Relaxed point defects in WN18 (P-3)

Each is one defect in a periodic cell, named by the atoms that it adds and removes. Nearby atoms may have rearranged, and its site needn't be the most stable one. Unless it was free, the lattice is the bulk crystal's, which may come from another functional.

One interstitial Rh atom (N108RhW6, charge +3), loosely relaxed in r2SCAN+rVV10:
115
Lattice="9.2773 0 -7.2616 -4.6387 8.0344 -7.2616 4.6387 8.0344 7.2616" pbc="T T T"
N 5.665 6.423 -8.516
N -0.284 6.904 -8.455
N 2.739 7.962 -8.508
N 5.517 9.702 -8.532
N 6.119 12.852 -8.46
N 8.079 4.337 -8.445
N 5.133 5.418 -8.381
N 2.126 8.921 -8.382
N 6.651 9.755 -8.39
N 4.526 4.371 -8.286
N 7.862 9.764 -8.288
N 1.516 9.968 -8.294
W 4.546 2.736 -7.202
W 9.267 10.606 -7.205
W 0.094 10.768 -7.204
N 8.986 2.661 -6.151
N 1.458 6.139 -6.223
N 7.876 6.232 -6.228
N -2.189 6.97 -6.159
N 4.59 11.728 -6.234
N 7.135 14.483 -6.161
N 8.575 1.561 -6.116
N 9.371 3.773 -6.083
N -1.422 6.079 -6.095
N 2.651 6.281 -6.052
N 7.155 7.193 -6.058
N -2.936 7.876 -6.118
N 4.111 10.626 -6.063
N 5.98 14.256 -6.097
N 8.291 14.683 -6.119
N 5.842 3.689 -6.033
N 0.266 9.168 -6.035
N 7.799 11.268 -6.032
N 3.143 3.254 -5.932
N 3.768 6.436 -5.86
N 6.464 8.085 -5.868
N 9.517 9.136 -5.927
N 3.679 9.584 -5.872
N 1.246 11.719 -5.934
N 5.483 0.964 -5.009
N 5.886 4.314 -4.998
N 0.789 8.822 -5.001
N -1.903 10.849 -5.003
N 7.242 10.988 -4.996
N 10.343 12.302 -5.017
N 2.651 2.796 -4.922
N 10.153 8.936 -4.914
N 1.1 12.369 -4.92
N 6.007 0.744 -4.012
N 2.14 2.414 -3.969
N 5.971 4.927 -4.029
N 1.28 8.447 -4.032
N 10.736 8.681 -3.96
N -2.35 10.506 -4.003
N 6.674 10.754 -4.024
N 10.273 12.861 -4.017
N 1.029 12.998 -3.964
N 8.246 3.072 -3.299
N 11.63 5.567 -3.262
N -1.462 7.391 -3.304
N 7.135 13.655 -3.293
N 3.268 15.328 -3.254
N -0.999 3.203 -3.246
N 2.604 5.313 -3.239
N 7.996 7.624 -3.231
N 3.306 11.145 -3.237
N -0.879 7.134 -2.35
N 8.177 3.702 -2.343
N 2.035 5.08 -2.268
N 11.183 5.222 -2.263
N 8.488 7.248 -2.262
N 3.391 11.756 -2.267
N 6.624 13.273 -2.34
N 3.792 15.109 -2.257
N -1.067 3.765 -2.248
N 5.597 6.487 -1.392
N 2.813 7.987 -1.397
N 5.511 9.637 -1.402
N 8.032 4.352 -1.329
N -0.241 6.933 -1.338
N 6.134 12.816 -1.329
N 3.297 1.813 -1.166
N 1.477 4.802 -1.232
N 5.166 5.444 -1.201
N 9.012 6.902 -1.229
N 2.121 8.878 -1.207
N 6.628 9.791 -1.209
N 10.695 9.991 -1.168
N -0.093 12.299 -1.18
N 3.433 12.379 -1.231
N 0.986 1.389 -1.143
N 2.142 1.587 -1.102
N 12.212 8.196 -1.145
N 11.464 9.101 -1.104
N 0.291 13.411 -1.112
N 0.702 14.511 -1.147
N 4.688 4.342 -1.031
N 1.399 9.839 -1.038
N 7.821 9.933 -1.038
W 9.187 5.302 -0.063
W 0.012 5.468 -0.06
W 4.729 13.329 -0.064
N 7.762 6.101 1.03
N 1.416 6.308 1.024
N 4.749 11.694 1.027
N 2.626 6.317 1.126
N 7.152 7.148 1.117
N 4.141 10.646 1.12
N 3.16 3.217 1.194
N 6.539 8.106 1.243
N 9.558 9.168 1.189
N 1.198 11.733 1.179
N 3.761 6.369 1.267
N 3.61 9.642 1.255
Rh 4.637 8.036 7.259

One interstitial Rh atom (N108RhW6, charge +1, atomic moments summing to 1.8 μB), loosely relaxed in r2SCAN+rVV10:
115
Lattice="9.2773 0 -7.2616 -4.6387 8.0344 -7.2616 4.6387 8.0344 7.2616" pbc="T T T"
N 5.652 6.435 -8.568
N 5.518 9.697 -8.566
N -0.253 6.907 -8.453
N 2.751 7.97 -8.548
N 6.101 12.826 -8.468
N 8.057 4.364 -8.447
N 5.132 5.424 -8.432
N 2.125 8.92 -8.425
N 6.653 9.764 -8.428
N 4.541 4.368 -8.338
N 7.862 9.792 -8.332
N 1.496 9.954 -8.343
W 4.568 2.733 -7.254
W 9.263 10.634 -7.257
W 0.072 10.75 -7.255
N 1.46 6.158 -6.19
N 7.86 6.221 -6.187
N 4.613 11.725 -6.192
N 8.505 1.579 -6.061
N 8.908 2.672 -6.111
N 5.858 3.698 -6.05
N 9.346 3.778 -6.104
N -1.395 6.085 -6.112
N 2.661 6.278 -6.08
N -2.132 7.019 -6.123
N 7.152 7.2 -6.088
N -2.873 7.918 -6.076
N 4.105 10.63 -6.084
N 5.982 14.231 -6.12
N 7.159 14.405 -6.117
N 8.307 14.605 -6.06
N 3.15 3.257 -5.969
N 9.518 9.138 -5.975
N 0.278 9.154 -6.047
N 7.792 11.269 -6.043
N 1.25 11.716 -5.976
N 3.788 6.416 -5.928
N 6.466 8.106 -5.947
N 3.652 9.589 -5.931
N 5.466 0.95 -5.02
N 5.801 4.282 -4.992
N 0.821 8.909 -4.993
N -1.907 10.866 -5.011
N 7.314 10.921 -4.988
N 10.36 12.288 -5.029
N 2.689 2.834 -4.933
N 10.107 8.947 -4.935
N 1.116 12.321 -4.936
N 6.004 0.717 -4.03
N 2.202 2.474 -3.957
N 5.802 4.859 -3.998
N 1.328 8.617 -4.004
N 10.656 8.701 -3.956
N -2.378 10.516 -4.023
N 6.815 10.628 -3.994
N 1.051 12.92 -3.958
N 10.29 12.867 -4.038
N 8.224 3.15 -3.306
N 2.462 5.442 -3.268
N -1.378 7.374 -3.311
N 7.949 7.456 -3.262
N 3.475 11.214 -3.269
N 7.074 13.592 -3.307
N -1.016 3.196 -3.227
N 11.658 5.559 -3.241
N 3.272 15.349 -3.232
N 8.159 3.75 -2.328
N 1.962 5.149 -2.275
N 11.185 5.206 -2.254
N -0.829 7.127 -2.333
N 8.456 7.163 -2.272
N 3.475 11.789 -2.274
N 6.588 13.234 -2.33
N -1.086 3.777 -2.237
N 3.81 15.119 -2.243
N 8.026 4.356 -1.289
N 5.626 6.48 -1.332
N -0.24 6.935 -1.293
N 2.811 7.964 -1.319
N 5.49 9.655 -1.334
N 6.128 12.811 -1.293
N 0.971 1.466 -1.199
N 1.483 4.8 -1.22
N 5.173 5.439 -1.18
N 8.998 6.918 -1.218
N 12.148 8.153 -1.184
N 2.125 8.87 -1.177
N 6.617 9.794 -1.181
N 10.668 9.985 -1.151
N -0.07 12.291 -1.158
N 3.418 12.37 -1.214
N 0.772 14.49 -1.197
N 2.119 1.665 -1.145
N 3.296 1.839 -1.147
N 4.665 4.344 -1.073
N 11.406 9.052 -1.138
N 1.417 9.849 -1.077
N 7.818 9.913 -1.069
N 0.368 13.397 -1.149
Rh -0.001 0.001 0.001
W 9.205 5.318 -0.01
W 0.007 5.437 -0.009
W 4.71 13.339 -0.009
N 7.781 6.117 1.078
N 1.418 6.278 1.066
N 4.733 11.7 1.076
N 3.176 3.244 1.201
N 2.627 6.306 1.163
N 7.152 7.15 1.162
N 9.529 9.163 1.191
N 4.143 10.645 1.168
N 1.217 11.704 1.179
N 3.762 6.373 1.301
N 6.524 8.101 1.286
N 3.622 9.633 1.302

One interstitial Rh atom (N108RhW6, charge -1), loosely relaxed in r2SCAN+rVV10:
115
Lattice="9.2773 0 -7.2616 -4.6387 8.0344 -7.2616 4.6387 8.0344 7.2616" pbc="T T T"
N 5.513 9.577 -8.676
N 8.109 4.286 -8.472
N 5.671 6.364 -8.547
N 2.787 7.99 -8.511
N 6.635 9.722 -8.503
N 6.09 12.756 -8.52
N 4.569 4.289 -8.358
N 5.154 5.347 -8.422
N -0.274 6.969 -8.429
N 2.152 8.937 -8.391
N 7.839 9.83 -8.388
N 1.497 9.954 -8.325
W 9.222 10.701 -7.316
W 4.626 2.664 -7.232
W -0.016 5.432 -7.164
N 4.515 11.761 -6.367
N 4.001 10.575 -6.295
N 9.378 3.647 -6.167
N 7.897 6.061 -6.152
N 6.04 14.237 -6.197
N 8.791 2.588 -6.088
N 5.896 3.697 -6.055
N -1.444 6.236 -6.072
N 1.416 6.249 -6.099
N 2.626 6.314 -6.068
N 7.211 7.058 -6.133
N 6.533 7.979 -6.075
N 7.721 11.253 -6.092
N 7.24 14.281 -6.107
N 8.268 1.578 -5.968
N 3.171 3.274 -5.978
N 3.763 6.426 -5.975
N -2.134 7.228 -6.012
N 0.284 9.184 -6.026
N 9.453 9.154 -6.035
N 1.253 11.743 -6.018
N 8.382 14.354 -5.976
N -2.807 8.151 -5.907
N 4.036 9.729 -5.422
N 7.128 10.762 -5.178
N 5.737 4.267 -4.999
N 0.848 8.965 -4.98
N 10.081 8.979 -5.015
N -1.867 10.919 -4.979
N 1.188 12.334 -4.967
N 10.381 12.283 -5.003
N 5.458 0.894 -4.941
N 2.703 2.876 -4.938
N 6.598 10.311 -4.242
N 5.993 0.604 -3.964
N 2.209 2.54 -3.955
N 5.634 4.836 -4.005
N 1.371 8.688 -3.993
N 10.666 8.756 -4.05
N -2.316 10.582 -3.976
N 1.192 12.916 -3.975
N 10.402 12.851 -4.003
Rh 4.77 9.742 -3.671
N 8.207 3.176 -3.329
N 2.452 5.561 -3.254
N 7.936 7.401 -3.279
N 6.921 13.279 -3.306
N -1.069 3.102 -3.248
N 11.678 5.576 -3.242
N -1.32 7.378 -3.226
N 3.299 15.389 -3.238
N 3.34 11.017 -3.001
N 8.118 3.828 -2.38
N -1.085 3.69 -2.259
N 1.981 5.186 -2.274
N 11.187 5.19 -2.274
N 8.491 7.177 -2.289
N 6.487 13.09 -2.255
N -0.791 7.09 -2.246
N 3.815 15.169 -2.234
N 3.403 11.734 -2.079
N 5.628 9.57 -1.796
N 7.965 4.507 -1.399
N 6.702 9.734 -1.377
N 5.586 6.499 -1.34
N 9.078 7.004 -1.25
N 2.768 7.966 -1.272
N 12.08 8.002 -1.286
N 0.955 1.64 -1.249
N 1.535 4.751 -1.238
N 5.15 5.451 -1.19
N -0.219 6.861 -1.206
N 2.069 8.87 -1.153
N 11.388 8.905 -1.151
N -0.04 12.331 -1.156
N 0.502 13.414 -1.172
N 0.993 14.448 -1.236
N 2.089 1.764 -1.144
N 3.295 1.859 -1.092
N 4.651 4.351 -1.091
N 1.383 9.862 -1.104
N 10.687 9.889 -1.063
N 3.391 12.459 -1.127
N 6.093 12.846 -1.139
N 7.837 9.882 -1.033
W 4.692 2.727 -0.008
W 0.06 5.289 0.024
W 9.23 5.319 -0.013
N 1.452 6.158 1.098
N 7.778 6.159 1.056
N 7.171 7.204 1.085
N 4.138 10.712 1.149
N 3.192 3.276 1.218
N 2.654 6.267 1.188
N 6.547 8.164 1.176
N 3.667 9.667 1.184
N 1.151 11.715 1.193
N 4.663 11.804 1.171
N 3.784 6.401 1.324
N 9.514 9.163 1.289

One interstitial Rh atom (N108RhW6, atomic moments summing to 0.9 μB), loosely relaxed in r2SCAN+rVV10:
115
Lattice="9.2773 0 -7.2616 -4.6387 8.0344 -7.2616 4.6387 8.0344 7.2616" pbc="T T T"
N 5.646 6.436 -8.565
N 5.504 9.696 -8.565
N 8.044 4.375 -8.467
N -0.245 6.909 -8.459
N 2.754 7.97 -8.539
N 6.094 12.818 -8.481
N 5.136 5.421 -8.428
N 2.121 8.917 -8.421
N 6.639 9.774 -8.427
N 4.558 4.359 -8.333
N 7.846 9.82 -8.333
N 1.482 9.945 -8.346
W 4.582 2.719 -7.259
W 9.265 10.658 -7.262
N 9.334 3.751 -6.166
N 1.446 6.163 -6.186
N 7.86 6.193 -6.174
N 4.629 11.731 -6.192
N 6.012 14.227 -6.156
N 8.868 2.654 -6.11
N -1.412 6.102 -6.142
N 2.648 6.276 -6.086
N -2.151 7.034 -6.14
N 7.163 7.181 -6.099
N -2.894 7.935 -6.088
N 4.114 10.639 -6.092
N 7.191 14.394 -6.133
N 8.34 14.599 -6.068
N 8.459 1.561 -6.029
N 3.151 3.257 -5.98
N 5.863 3.683 -6.043
N 6.477 8.092 -5.97
N 0.262 9.148 -6.049
N 9.514 9.139 -5.987
N 7.795 11.3 -6.028
N 1.252 11.708 -5.989
N 3.776 6.412 -5.939
N 3.657 9.598 -5.943
N 5.458 0.943 -5.014
N 5.79 4.268 -4.986
N 0.818 8.915 -5
N -1.911 10.872 -5.002
N 7.332 10.923 -4.976
N 10.371 12.288 -5.01
N 2.696 2.833 -4.942
N 10.094 8.951 -4.944
N 1.118 12.309 -4.949
N 5.996 0.71 -4.025
N 2.213 2.469 -3.965
N 5.78 4.843 -3.991
N 1.334 8.629 -4.012
N 10.642 8.709 -3.961
N -2.389 10.519 -4.017
N 6.842 10.617 -3.98
N 1.048 12.908 -3.969
N 10.293 12.873 -4.022
N 8.228 3.162 -3.295
N 2.434 5.454 -3.283
N -1.365 7.36 -3.301
N 7.943 7.442 -3.254
N 3.499 11.231 -3.275
N 7.061 13.599 -3.297
N -1.014 3.196 -3.238
N 11.666 5.555 -3.245
N 3.28 15.356 -3.237
N -1.093 3.783 -2.251
N 8.159 3.761 -2.316
N 1.944 5.148 -2.288
N 11.187 5.2 -2.261
N -0.817 7.118 -2.319
N 8.459 7.156 -2.266
N 3.488 11.804 -2.278
N 6.579 13.236 -2.319
N 3.819 15.123 -2.248
N 8.025 4.363 -1.276
N 5.62 6.473 -1.323
N -0.236 6.928 -1.276
N 2.802 7.978 -1.298
N 5.498 9.658 -1.326
N 6.124 12.813 -1.281
N 0.937 1.471 -1.192
N 1.481 4.772 -1.235
N 5.163 5.433 -1.174
N 9.015 6.924 -1.217
N 12.172 8.135 -1.174
N 2.116 8.888 -1.168
N 6.627 9.793 -1.178
N 3.414 12.387 -1.22
N 0.41 13.419 -1.154
N 0.819 14.511 -1.234
N 2.087 1.675 -1.129
N 3.265 1.843 -1.109
N 4.648 4.34 -1.075
N 11.429 9.035 -1.123
N 1.419 9.876 -1.093
N 7.829 9.906 -1.077
N 10.689 9.967 -1.122
N -0.058 12.322 -1.1
Rh 0 0.001 0.001
W 4.691 2.709 0.001
W 9.224 5.333 -0.006
W 0.012 5.41 0
W 4.693 13.349 -0.003
N 7.796 6.123 1.081
N 1.426 6.248 1.066
N 4.719 11.712 1.07
N 3.18 3.253 1.216
N 2.633 6.293 1.159
N 7.157 7.151 1.157
N 9.521 9.159 1.198
N 4.14 10.651 1.163
N 1.235 11.698 1.205
N 3.768 6.372 1.296
N 6.523 8.097 1.276
N 3.63 9.634 1.299

One interstitial Rh atom (N108RhW6, charge +2, atomic moments summing to 0.9 μB), loosely relaxed in r2SCAN+rVV10:
115
Lattice="9.2773 0 -7.2616 -4.6387 8.0344 -7.2616 4.6387 8.0344 7.2616" pbc="T T T"
N 5.651 6.43 -8.557
N 5.509 9.695 -8.556
N 2.739 7.963 -8.53
N 6.103 12.841 -8.462
N 8.067 4.346 -8.436
N 5.129 5.422 -8.418
N -0.28 6.9 -8.442
N 2.118 8.918 -8.411
N 6.644 9.759 -8.417
N 4.53 4.369 -8.319
N 7.852 9.782 -8.319
N 1.498 9.958 -8.331
W 9.256 10.633 -7.255
W 4.558 2.739 -7.23
W 0.078 10.753 -7.235
N 1.461 6.144 -6.208
N 7.863 6.229 -6.195
N -2.178 6.968 -6.158
N 4.604 11.724 -6.21
N 7.154 14.443 -6.157
N 8.914 2.677 -6.094
N 5.841 3.703 -6.055
N 9.359 3.78 -6.106
N -1.407 6.076 -6.086
N 2.658 6.28 -6.064
N 7.152 7.205 -6.083
N -2.93 7.865 -6.139
N 0.27 9.156 -6.057
N 4.113 10.623 -6.076
N 5.99 14.239 -6.104
N 8.307 14.643 -6.125
N 8.5 1.588 -6.022
N 3.148 3.257 -5.961
N 9.518 9.152 -5.965
N 7.793 11.281 -6.048
N 1.255 11.708 -5.977
N 3.78 6.427 -5.895
N 6.464 8.107 -5.933
N 3.669 9.581 -5.913
N 5.481 0.958 -5.027
N 5.836 4.297 -5.002
N 0.805 8.868 -5.01
N -1.911 10.854 -5.016
N 7.302 10.949 -4.994
N 10.344 12.292 -5.032
N 2.677 2.816 -4.934
N 10.12 8.951 -4.934
N 1.116 12.331 -4.946
N 6.007 0.726 -4.032
N 2.181 2.447 -3.968
N 5.871 4.883 -4.014
N 1.311 8.546 -4.03
N 10.678 8.697 -3.963
N -2.382 10.507 -4.028
N 6.791 10.671 -4.001
N 1.05 12.94 -3.976
N 10.266 12.858 -4.035
N 8.226 3.13 -3.287
N 2.486 5.399 -3.262
N -1.402 7.377 -3.301
N 3.41 11.19 -3.25
N 7.094 13.62 -3.295
N -0.993 3.206 -3.231
N 11.662 5.565 -3.238
N 7.967 7.523 -3.233
N 3.268 15.344 -3.234
N 8.16 3.739 -2.318
N 1.974 5.122 -2.27
N 11.19 5.217 -2.251
N -0.842 7.122 -2.33
N 8.472 7.2 -2.252
N 3.444 11.775 -2.261
N 6.598 13.251 -2.328
N -1.07 3.774 -2.235
N 3.794 15.113 -2.239
N 5.497 9.643 -1.369
N 8.021 4.363 -1.288
N 5.608 6.489 -1.35
N -0.24 6.921 -1.299
N 2.812 7.964 -1.33
N 6.127 12.811 -1.301
N 3.286 1.83 -1.162
N 1.482 4.791 -1.216
N 5.164 5.447 -1.187
N 9.007 6.911 -1.206
N 2.123 8.867 -1.18
N 6.619 9.79 -1.199
N 10.684 9.993 -1.176
N -0.082 12.292 -1.16
N 3.438 12.368 -1.207
N 0.363 13.395 -1.17
N 0.778 14.484 -1.241
N 0.969 1.428 -1.137
N 2.121 1.627 -1.107
N 4.674 4.345 -1.053
N 12.207 8.205 -1.122
N 11.455 9.101 -1.104
N 1.412 9.842 -1.068
N 7.815 9.925 -1.054
Rh 0 0.001 -0.002
W 9.201 5.309 -0.03
W 0.014 5.442 -0.012
W 4.72 13.335 -0.032
N 7.779 6.113 1.066
N 1.427 6.29 1.055
N 7.158 7.153 1.146
N 4.745 11.698 1.057
N 3.176 3.228 1.194
N 2.636 6.313 1.155
N 9.555 9.172 1.176
N 4.146 10.646 1.155
N 1.207 11.722 1.168
N 3.771 6.377 1.294
N 6.536 8.107 1.265
N 3.623 9.637 1.293
